Relaxed crystal structures

AgMgInSe3 (C2221), relaxed in r2SCAN+rVV10:
{"group": "C222_1", "cell": {"a": 17.604, "b": 6.096, "c": 6.044}, "sites": [["Ag", "4a", 0.0901, 0, 0], ["In", "4a", 0.4184, 0, 0], ["Mg", "4a", 0.7483, 0, 0], ["Se", "4b", 0, 0.7533, 0.25], ["Se", "8c", 0.1701, 0.2557, 0.2609]]}
